Relaxed structures from a DFT study of Ag on Zn's site at the I2 stacking fault on (0001) in ZnO (P63mc)

They can include metastable forms and reference structures, such as a clean host or a free molecule. Learned potentials proposed many of the starting structures, and made any amorphous part.

A guest at one site (AgO120Zn119, charge -1), relaxed in r2SCAN:
240
Lattice="9.7068 -5.6042 0 0 11.2085 0 -1.6178 -0.934 26.0828" pbc="T T T"
O 4.853 2.802 1.949
O 4.854 -2.801 1.954
O 8.091 -2.803 1.953
O 0.001 0 1.953
O 3.236 0.001 1.952
O 6.471 0 1.951
O 1.619 2.802 1.952
O 8.089 2.802 1.954
O 0.002 5.604 1.954
O 3.236 5.604 1.951
O 6.471 5.604 1.954
O 1.618 8.408 1.952
Zn 6.472 -3.736 2.585
Zn 1.619 -0.934 2.587
Zn 4.854 -0.933 2.588
Zn 8.089 -0.934 2.583
Zn 0.001 1.869 2.587
Zn 3.237 1.869 2.587
Zn 6.47 1.868 2.585
Zn 1.619 4.67 2.588
Zn 4.853 4.669 2.585
Zn 8.09 4.67 2.586
Zn 0.001 7.473 2.585
Zn 3.236 7.472 2.583
O 6.474 -3.736 4.554
O 1.619 -0.935 4.557
O 4.856 -0.934 4.558
O 8.09 -0.935 4.553
O 0 1.869 4.557
O 3.238 1.869 4.557
O 6.47 1.869 4.554
O 1.619 4.672 4.558
O 4.854 4.669 4.554
O 8.088 4.67 4.557
O 0.002 7.474 4.554
O 3.236 7.474 4.553
Zn 4.855 -2.805 5.194
Zn 8.088 -2.801 5.199
Zn 0.001 0 5.193
Zn 3.237 0 5.194
Zn 6.475 0.002 5.195
Zn 1.619 2.803 5.194
Zn 4.856 2.803 5.2
Zn 8.089 2.799 5.194
Zn -0.002 5.607 5.194
Zn 3.239 5.607 5.195
Zn 6.469 5.606 5.194
Zn 1.619 8.405 5.199
O 4.855 -2.81 7.159
O 8.087 -2.8 7.166
O 0 0 7.159
O 3.238 0 7.16
O 6.48 0.004 7.159
O 1.619 2.804 7.16
O 4.857 2.804 7.167
O 8.089 2.794 7.159
O -0.006 5.61 7.159
O 3.243 5.61 7.159
O 6.464 5.608 7.159
O 1.619 8.403 7.166
Zn 6.472 -3.737 7.818
Zn 1.619 -0.934 7.805
Zn 4.862 -0.938 7.791
Zn 8.091 -0.933 7.818
Zn 0 1.869 7.805
Zn 3.237 1.869 7.805
Zn 6.472 1.867 7.819
Zn 1.619 4.679 7.79
Zn 4.853 4.671 7.819
Zn 8.083 4.666 7.79
Zn 0 7.473 7.818
Zn 3.238 7.474 7.818
O 4.881 -0.949 9.742
O 1.619 4.702 9.742
O 8.064 4.655 9.742
O 6.478 -3.742 9.784
O 1.619 -0.934 9.766
O 8.098 -0.935 9.784
O 0 1.869 9.766
O 3.237 1.869 9.767
O 6.467 1.862 9.784
O 4.846 4.669 9.784
O -0.002 7.481 9.784
O 3.239 7.481 9.784
Zn 4.86 -2.795 10.431
Zn 8.097 -2.806 10.43
Zn -0.009 -0.006 10.405
Zn 3.247 -0.006 10.405
Zn 6.47 -0.008 10.431
Zn 1.619 2.815 10.405
Zn 4.848 2.799 10.43
Zn 8.084 2.809 10.431
Zn 0.01 5.607 10.431
Zn 3.228 5.607 10.431
Zn 6.475 5.596 10.431
Zn 1.619 8.415 10.43
O -0.221 -0.128 12.311
O 3.459 -0.128 12.311
O 1.618 3.059 12.311
O 4.876 -2.828 12.403
O 8.079 -2.795 12.407
O 6.506 -0.006 12.403
O 4.865 2.809 12.407
O 8.068 2.777 12.403
O -0.011 5.637 12.403
O 3.248 5.637 12.403
O 6.439 5.599 12.403
O 1.619 8.394 12.407
Zn 8.069 -4.664 13.036
Zn 3.242 -1.889 13.036
Zn 6.46 -1.861 13.036
Zn 4.875 0.94 13.036
Zn 8.09 0.935 13.049
Zn 6.484 3.744 13.036
Zn -0.015 3.752 13.036
Zn 3.252 3.752 13.036
Zn 1.619 6.525 13.036
Zn 4.854 6.539 13.049
Zn -0.005 9.32 13.036
Ag 1.62 0.936 13.152
O 8.074 -4.663 15.03
O 3.238 -1.885 15.03
O 6.462 -1.863 15.028
O 4.869 0.941 15.03
O 8.09 0.934 15.038
O -0.013 3.746 15.03
O 3.25 3.746 15.03
O 6.481 3.742 15.028
O 1.618 6.528 15.028
O 4.854 6.538 15.038
O -0.001 9.324 15.03
O 1.618 0.934 15.455
Zn 4.841 -0.926 15.646
Zn 1.618 4.655 15.646
Zn 8.103 4.678 15.646
Zn 6.464 -3.727 15.654
Zn 1.618 -0.974 15.676
Zn 8.078 -0.932 15.654
Zn -0.034 1.888 15.676
Zn 3.27 1.888 15.675
Zn 6.479 1.877 15.654
Zn 4.865 4.673 15.654
Zn 0.004 7.461 15.654
Zn 3.233 7.461 15.654
O 6.464 -3.734 17.638
O 4.856 -0.935 17.634
O 8.083 -0.928 17.638
O 6.48 1.87 17.638
O 1.618 4.672 17.634
O 4.86 4.676 17.638
O 8.088 4.669 17.634
O -0.002 7.464 17.638
O 3.238 7.464 17.638
O 1.618 -0.982 17.685
O -0.041 1.892 17.685
O 3.278 1.892 17.685
Zn 1.618 0.934 18.153
Zn 8.075 -4.676 18.267
Zn 3.248 -1.878 18.267
Zn 6.472 -1.868 18.254
Zn 4.868 0.929 18.267
Zn 8.089 0.934 18.258
Zn 6.471 3.736 18.254
Zn -0.002 3.751 18.267
Zn 3.239 3.751 18.267
Zn 1.618 6.539 18.254
Zn 4.854 6.538 18.258
Zn -0.011 9.331 18.267
O 6.473 -1.869 20.238
O 1.618 0.934 20.189
O 8.09 0.934 20.242
O 6.471 3.736 20.238
O 1.618 6.54 20.238
O 4.854 6.538 20.242
O 8.081 -4.675 20.251
O 3.245 -1.873 20.251
O 4.863 0.93 20.251
O 0 3.746 20.251
O 3.237 3.746 20.251
O -0.008 9.335 20.251
Zn 1.618 -0.921 20.826
Zn 0.012 1.862 20.826
Zn 3.225 1.862 20.826
Zn 6.47 -3.734 20.862
Zn 4.857 -0.936 20.864
Zn 8.087 -0.933 20.862
Zn 6.474 1.871 20.862
Zn 1.618 4.674 20.864
Zn 4.857 4.671 20.862
Zn 8.086 4.669 20.864
Zn 0.001 7.47 20.862
Zn 3.235 7.469 20.862
O 6.47 -3.735 22.842
O 1.618 -0.932 22.818
O 4.855 -0.935 22.844
O 8.087 -0.933 22.842
O 0.002 1.867 22.818
O 3.234 1.867 22.818
O 6.473 1.87 22.842
O 1.618 4.671 22.844
O 4.856 4.671 22.842
O 8.088 4.67 22.844
O 0.001 7.471 22.842
O 3.235 7.47 22.842
Zn 1.618 0.934 23.445
Zn 8.095 -4.667 23.452
Zn 3.23 -1.865 23.451
Zn 6.471 -1.868 23.464
Zn 4.849 0.938 23.451
Zn 8.089 0.934 23.463
Zn 0 3.73 23.451
Zn 3.237 3.73 23.451
Zn 6.472 3.737 23.465
Zn 1.618 6.538 23.464
Zn 4.854 6.538 23.463
Zn 0.006 9.343 23.452
O 8.092 -4.669 25.432
O 3.234 -1.867 25.431
O 6.472 -1.868 25.441
O 1.618 0.934 25.426
O 4.853 0.935 25.431
O 8.089 0.934 25.44
O 0 3.734 25.431
O 3.236 3.735 25.431
O 6.472 3.736 25.441
O 1.618 6.539 25.441
O 4.854 6.538 25.44
O 0.002 9.342 25.432
Zn 3.236 -3.733 26.062
Zn 6.474 -3.738 26.062
Zn -1.615 -0.933 26.061
Zn 1.618 -0.932 26.061
Zn 4.852 -0.933 26.059
Zn 0.002 1.867 26.061
Zn 3.234 1.867 26.058
Zn 6.47 1.867 26.063
Zn -1.615 4.669 26.063
Zn 1.618 4.668 26.059
Zn 4.852 4.669 26.063
Zn 0 7.475 26.062

A guest at one site (AgO120Zn119, charge -1), relaxed in r2SCAN:
240
Lattice="9.7068 -5.6042 0 0 11.2085 0 -1.6178 -0.934 26.0828" pbc="T T T"
O 4.851 -2.801 1.946
O 8.089 -2.801 1.95
O 0 0 1.949
O 3.237 0 1.949
O 6.471 0 1.948
O 1.618 2.803 1.949
O 4.855 2.803 1.945
O 8.088 2.801 1.95
O 0 5.602 1.946
O 3.235 5.604 1.948
O 1.619 8.405 1.95
O 6.469 5.604 1.95
Zn 6.468 -3.735 2.585
Zn 1.618 -0.935 2.588
Zn 4.855 -0.935 2.591
Zn 8.089 -0.932 2.591
Zn 0 1.869 2.588
Zn 3.238 1.87 2.585
Zn 6.469 1.867 2.591
Zn 1.618 4.672 2.591
Zn 4.851 4.669 2.591
Zn 8.088 4.67 2.587
Zn 0 7.469 2.585
Zn 3.238 7.471 2.591
O 6.465 -3.732 4.549
O 3.242 1.872 4.549
O 0 7.465 4.549
O 1.62 -0.935 4.553
O 4.858 -0.937 4.556
O 8.09 -0.928 4.556
O 0 1.87 4.553
O 6.466 1.866 4.556
O 1.618 4.676 4.556
O 4.849 4.667 4.556
O 8.087 4.669 4.553
O 3.241 7.47 4.556
Zn 4.852 -2.801 5.214
Zn 8.084 -2.799 5.191
Zn 0 0 5.195
Zn 3.241 0.003 5.191
Zn 6.471 0 5.212
Zn 1.624 2.805 5.191
Zn 4.855 2.803 5.214
Zn 8.09 2.796 5.191
Zn 0 5.603 5.214
Zn 3.236 5.604 5.212
Zn 6.466 5.608 5.191
Zn 1.617 8.4 5.191
O 8.069 -2.798 7.147
O 3.249 0.015 7.147
O 1.638 2.806 7.147
O 8.095 2.783 7.147
O 6.458 5.619 7.147
O 1.612 8.387 7.147
O 4.843 -2.796 7.179
O 0 0 7.158
O 6.471 0 7.175
O 4.864 2.808 7.179
O 0 5.592 7.179
O 3.236 5.604 7.175
Zn 6.468 -3.734 7.816
Zn 1.624 -0.938 7.792
Zn 4.846 -0.925 7.826
Zn 8.085 -0.945 7.826
Zn 0 1.875 7.792
Zn 3.239 1.87 7.816
Zn 6.483 1.87 7.826
Zn 1.622 4.659 7.826
Zn 4.861 4.679 7.826
Zn 8.083 4.667 7.792
Zn 0 7.468 7.816
Zn 3.224 7.475 7.826
O 1.848 -1.067 9.691
O 0 2.134 9.691
O 7.861 4.538 9.692
O 6.457 -3.728 9.79
O 4.886 -0.934 9.793
O 8.073 -0.906 9.793
O 6.455 1.841 9.793
O 3.25 1.876 9.79
O 1.634 4.698 9.793
O 4.822 4.67 9.793
O 3.252 7.445 9.793
O 0 7.456 9.79
Zn 4.837 -2.792 10.415
Zn 8.073 -2.792 10.424
Zn 3.252 0.009 10.424
Zn 6.472 0 10.441
Zn 1.635 2.812 10.424
Zn 4.87 2.812 10.415
Zn 8.089 2.783 10.424
Zn 0 5.585 10.415
Zn 3.236 5.604 10.441
Zn 6.455 5.614 10.424
Zn 1.618 8.387 10.424
Ag 0.002 0.002 10.536
O 4.841 -2.795 12.409
O 8.073 -2.797 12.419
O 3.249 0.011 12.419
O 6.471 0 12.429
O 1.634 2.808 12.419
O 4.866 2.809 12.409
O 8.092 2.785 12.419
O 0 5.59 12.409
O 3.236 5.604 12.429
O 6.458 5.615 12.419
O 1.615 8.389 12.419
O 0 0 12.806
Zn 3.221 -1.86 13.028
Zn 6.457 -1.868 13.04
Zn 4.861 0.946 13.04
Zn 8.096 0.921 13.04
Zn 0 3.718 13.028
Zn 3.25 3.736 13.04
Zn 6.486 3.745 13.028
Zn 1.611 6.525 13.04
Zn 4.846 6.55 13.04
Zn 8.063 -4.655 13.073
Zn 1.644 0.949 13.073
Zn 0 9.31 13.073
O 3.227 -1.863 15.023
O 6.456 -1.862 15.031
O 4.866 0.943 15.031
O 8.091 0.917 15.031
O 0 3.726 15.023
O 3.251 3.742 15.031
O 6.48 3.741 15.022
O 1.616 6.522 15.031
O 4.84 6.548 15.031
O 8.053 -4.65 15.089
O 1.654 0.955 15.089
O 0 9.298 15.089
Zn 8.087 -0.951 15.643
Zn 1.604 -0.926 15.642
Zn 4.84 -0.924 15.643
Zn 0 1.851 15.642
Zn 6.487 1.874 15.643
Zn 1.62 4.653 15.643
Zn 4.867 4.68 15.643
Zn 8.103 4.678 15.642
Zn 3.22 7.479 15.643
Zn 6.443 -3.72 15.671
Zn 3.263 1.884 15.671
Zn 0 7.44 15.672
O 1.618 -0.935 17.636
O 4.85 -0.931 17.629
O 8.087 -0.939 17.628
O 0 1.869 17.636
O 6.475 1.869 17.629
O 1.619 4.666 17.629
O 4.856 4.673 17.629
O 8.088 4.669 17.636
O 3.231 7.473 17.629
O 6.459 -3.73 17.653
O 3.247 1.875 17.653
O 0 7.458 17.653
Zn 8.086 -4.669 18.241
Zn 3.233 -1.867 18.247
Zn 1.62 0.935 18.241
Zn 0 3.734 18.247
Zn 6.473 3.737 18.248
Zn 0 9.337 18.241
Zn 6.467 -1.861 18.254
Zn 4.862 0.934 18.254
Zn 8.085 0.926 18.254
Zn 3.24 3.743 18.254
Zn 1.622 6.531 18.254
Zn 4.845 6.538 18.254
O 8.088 -4.67 20.227
O 3.236 -1.869 20.23
O 6.47 -1.866 20.235
O 1.619 0.934 20.227
O 4.856 0.933 20.235
O 8.087 0.932 20.235
O 0 3.737 20.23
O 3.237 3.739 20.235
O 6.47 3.735 20.23
O 1.62 6.536 20.235
O 4.85 6.537 20.235
O 0 9.339 20.227
Zn 6.471 -3.737 20.848
Zn 1.616 -0.934 20.846
Zn 0 1.866 20.846
Zn 3.235 1.868 20.848
Zn 8.09 4.671 20.847
Zn 0 7.472 20.848
Zn 4.852 -0.934 20.855
Zn 8.09 -0.936 20.855
Zn 6.472 1.87 20.856
Zn 1.617 4.668 20.855
Zn 4.855 4.67 20.856
Zn 3.235 7.474 20.855
O 6.471 -3.737 22.827
O 1.617 -0.934 22.825
O 4.852 -0.934 22.831
O 8.089 -0.935 22.832
O 0 1.867 22.825
O 3.235 1.868 22.827
O 6.472 1.869 22.832
O 1.617 4.669 22.831
O 4.854 4.67 22.832
O 8.089 4.67 22.826
O 0 7.472 22.827
O 3.235 7.472 22.832
Zn 8.089 -4.67 23.454
Zn 3.233 -1.867 23.456
Zn 6.47 -1.869 23.456
Zn 1.617 0.933 23.453
Zn 4.853 0.934 23.456
Zn 8.09 0.934 23.457
Zn 0 3.734 23.456
Zn 3.236 3.735 23.456
Zn 6.473 3.737 23.458
Zn 1.616 6.538 23.456
Zn 4.854 6.539 23.457
Zn 0 9.34 23.454
O 8.089 -4.67 25.428
O 3.235 -1.867 25.429
O 6.47 -1.869 25.429
O 1.617 0.934 25.427
O 4.854 0.934 25.429
O 8.089 0.934 25.43
O 0 3.735 25.429
O 3.235 3.736 25.429
O 6.471 3.736 25.431
O 1.617 6.538 25.429
O 4.854 6.538 25.43
O 0 9.34 25.428
Zn 6.472 -3.736 26.063
Zn -1.617 -0.934 26.062
Zn 1.618 -0.934 26.063
Zn 4.853 -0.934 26.062
Zn 8.089 -0.935 26.06
Zn 0 1.868 26.063
Zn 3.236 1.868 26.06
Zn 6.471 1.867 26.063
Zn 1.618 4.67 26.063
Zn 4.853 4.67 26.063
Zn 0 7.472 26.063
Zn 3.235 7.473 26.06

A guest at one site (AgO120Zn119, charge -1), relaxed in r2SCAN:
240
Lattice="9.7068 -5.6042 0 0 11.2085 0 -1.6178 -0.934 26.0828" pbc="T T T"
O 4.854 -2.802 1.964
O 8.09 -2.802 1.963
O 0 0 1.965
O 3.236 0.001 1.956
O 6.472 0.001 1.956
O 1.62 2.801 1.956
O 4.854 2.802 1.951
O 8.088 2.801 1.955
O 0 5.604 1.964
O 3.238 5.604 1.956
O 6.47 5.603 1.955
O 1.619 8.407 1.963
Zn 6.472 -3.739 2.585
Zn 1.62 -0.933 2.587
Zn 4.854 -0.932 2.584
Zn 8.088 -0.933 2.588
Zn 0.002 1.869 2.587
Zn 3.238 1.869 2.583
Zn 6.47 1.869 2.584
Zn 1.62 4.669 2.584
Zn 4.854 4.669 2.584
Zn 8.087 4.669 2.584
Zn -0.001 7.474 2.585
Zn 3.236 7.47 2.588
O 6.472 -3.737 4.558
O 1.619 -0.934 4.561
O 4.855 -0.933 4.559
O 8.09 -0.934 4.561
O 0.001 1.868 4.561
O 3.237 1.869 4.558
O 6.472 1.868 4.558
O 1.62 4.671 4.559
O 4.854 4.67 4.558
O 8.088 4.67 4.559
O 0 7.473 4.558
O 3.236 7.473 4.561
Zn 4.856 -2.802 5.192
Zn 8.089 -2.803 5.193
Zn -0.001 -0.001 5.193
Zn 3.237 0 5.192
Zn 6.472 0 5.195
Zn 1.619 2.803 5.192
Zn 4.855 2.802 5.192
Zn 8.09 2.802 5.193
Zn 0.002 5.606 5.192
Zn 3.237 5.605 5.195
Zn 6.472 5.605 5.193
Zn 1.617 8.406 5.193
O 4.857 -2.803 7.162
O 8.087 -2.804 7.163
O -0.002 -0.001 7.164
O 3.237 0 7.161
O 6.474 -0.001 7.164
O 1.618 2.803 7.161
O 4.855 2.803 7.161
O 8.092 2.8 7.162
O 0.001 5.608 7.162
O 3.237 5.607 7.164
O 6.471 5.607 7.162
O 1.615 8.405 7.163
Zn 6.472 -3.736 7.814
Zn 1.618 -0.935 7.8
Zn 4.854 -0.936 7.801
Zn 8.095 -0.936 7.801
Zn -0.001 1.869 7.8
Zn 3.236 1.868 7.8
Zn 6.473 1.869 7.801
Zn 1.617 4.671 7.801
Zn 4.855 4.671 7.801
Zn 8.085 4.668 7.802
Zn 0.001 7.472 7.814
Zn 3.237 7.478 7.801
O 6.472 -3.736 9.782
O 1.617 -0.935 9.765
O 4.856 -0.935 9.765
O 8.104 -0.942 9.766
O -0.001 1.868 9.765
O 3.237 1.868 9.766
O 6.474 1.868 9.766
O 1.618 4.672 9.765
O 4.855 4.672 9.766
O 8.076 4.662 9.766
O 0.001 7.472 9.782
O 3.237 7.489 9.766
Zn 4.855 -2.797 10.43
Zn 8.094 -2.804 10.43
Zn -0.009 -0.006 10.397
Zn 3.236 -0.001 10.41
Zn 6.482 -0.006 10.397
Zn 1.617 2.803 10.41
Zn 4.855 2.803 10.41
Zn 8.086 2.8 10.43
Zn 0.005 5.602 10.43
Zn 3.236 5.616 10.397
Zn 6.468 5.602 10.43
Zn 1.618 8.411 10.43
O 4.856 -2.792 12.4
O 8.097 -2.809 12.4
O -0.028 -0.017 12.352
O 3.236 -0.001 12.375
O 6.501 -0.017 12.352
O 1.617 2.803 12.375
O 4.855 2.803 12.376
O 8.082 2.795 12.4
O 0.01 5.601 12.4
O 3.236 5.638 12.352
O 6.462 5.601 12.4
O 1.616 8.416 12.4
Zn 8.092 -4.68 13.046
Zn 3.236 -1.858 13.048
Zn 6.479 -1.861 13.046
Zn 1.607 0.927 13.012
Zn 4.866 0.927 13.011
Zn 8.087 0.924 13.046
Zn 0.01 3.731 13.048
Zn 3.236 3.75 13.011
Zn 6.463 3.731 13.048
Zn 1.628 6.541 13.046
Zn 4.845 6.541 13.046
Zn -0.007 9.347 13.046
O 1.384 0.799 14.915
O 5.089 0.798 14.915
O 3.236 4.008 14.915
O 8.053 -4.679 15.019
O 3.236 -1.875 15.026
O 6.498 -1.895 15.019
O 8.126 0.925 15.019
O -0.006 3.74 15.026
O 6.478 3.74 15.026
O 1.608 6.574 15.019
O 4.864 6.574 15.019
O -0.026 9.313 15.019
Zn 8.081 -0.93 15.65
Zn 8.097 4.675 15.65
Zn 6.472 -3.736 15.664
Zn 1.608 -0.954 15.65
Zn 4.864 -0.955 15.65
Zn -0.022 1.869 15.65
Ag 3.237 1.869 15.699
Zn 6.495 1.869 15.65
Zn 1.606 4.689 15.65
Zn 4.866 4.689 15.65
Zn 0 7.472 15.664
Zn 3.236 7.463 15.65
O 6.471 -3.736 17.648
O 1.609 -0.945 17.638
O 4.863 -0.945 17.638
O 8.093 -0.937 17.638
O -0.014 1.866 17.638
O 6.485 1.866 17.638
O 1.613 4.683 17.638
O 4.859 4.683 17.638
O 8.085 4.667 17.638
O 0 7.472 17.648
O 3.236 7.477 17.638
O 3.236 1.868 18.014
Zn 8.084 -4.676 18.261
Zn 3.236 -1.859 18.254
Zn 6.479 -1.87 18.261
Zn 1.59 0.918 18.278
Zn 4.881 0.918 18.278
Zn 8.094 0.928 18.261
Zn 0.008 3.731 18.254
Zn 6.463 3.731 18.254
Zn 3.236 3.768 18.278
Zn 1.62 6.545 18.261
Zn 4.851 6.545 18.261
Zn -0.007 9.339 18.261
O 8.083 -4.672 20.246
O 3.236 -1.871 20.243
O 6.476 -1.873 20.246
O 8.096 0.932 20.246
O -0.002 3.738 20.243
O 6.474 3.738 20.242
O 1.616 6.545 20.246
O 4.856 6.545 20.246
O -0.004 9.335 20.246
O 1.581 0.913 20.287
O 4.891 0.913 20.286
O 3.236 3.779 20.286
Zn 3.236 1.868 20.771
Zn 6.472 -3.736 20.865
Zn 1.617 -0.947 20.872
Zn 4.855 -0.947 20.872
Zn 8.088 -0.933 20.861
Zn -0.011 1.873 20.872
Zn 6.483 1.873 20.872
Zn 1.608 4.678 20.872
Zn 4.864 4.678 20.872
Zn 8.091 4.671 20.861
Zn 0 7.472 20.865
Zn 3.236 7.471 20.861
O 6.472 -3.736 22.849
O 8.088 -0.933 22.845
O 3.236 1.868 22.801
O 8.091 4.671 22.845
O 0 7.472 22.849
O 3.236 7.471 22.845
O 1.618 -0.943 22.856
O 4.854 -0.943 22.856
O -0.007 1.872 22.856
O 6.479 1.872 22.856
O 1.611 4.675 22.856
O 4.861 4.675 22.856
Zn 1.628 0.94 23.436
Zn 4.844 0.94 23.436
Zn 3.236 3.724 23.436
Zn 8.088 -4.672 23.468
Zn 3.236 -1.872 23.47
Zn 6.474 -1.869 23.468
Zn 8.091 0.932 23.468
Zn -0.003 3.738 23.47
Zn 6.475 3.738 23.469
Zn 1.619 6.541 23.468
Zn 4.853 6.541 23.468
Zn -0.002 9.34 23.468
O 8.088 -4.672 25.448
O 3.236 -1.869 25.45
O 6.473 -1.869 25.448
O 1.62 0.935 25.427
O 4.852 0.935 25.427
O 8.091 0.933 25.448
O 0 3.737 25.45
O 3.236 3.734 25.427
O 6.473 3.737 25.449
O 1.619 6.54 25.448
O 4.853 6.54 25.448
O -0.001 9.34 25.448
Zn 3.236 -3.736 26.07
Zn 6.472 -3.736 26.069
Zn 1.618 -0.929 26.059
Zn 4.854 -0.929 26.059
Zn 0.005 1.865 26.059
Zn 3.236 1.868 26.053
Zn 6.467 1.865 26.058
Zn -1.617 4.67 26.07
Zn 1.623 4.668 26.059
Zn 4.849 4.668 26.058
Zn 0.001 7.472 26.069
Zn -1.618 10.274 26.071
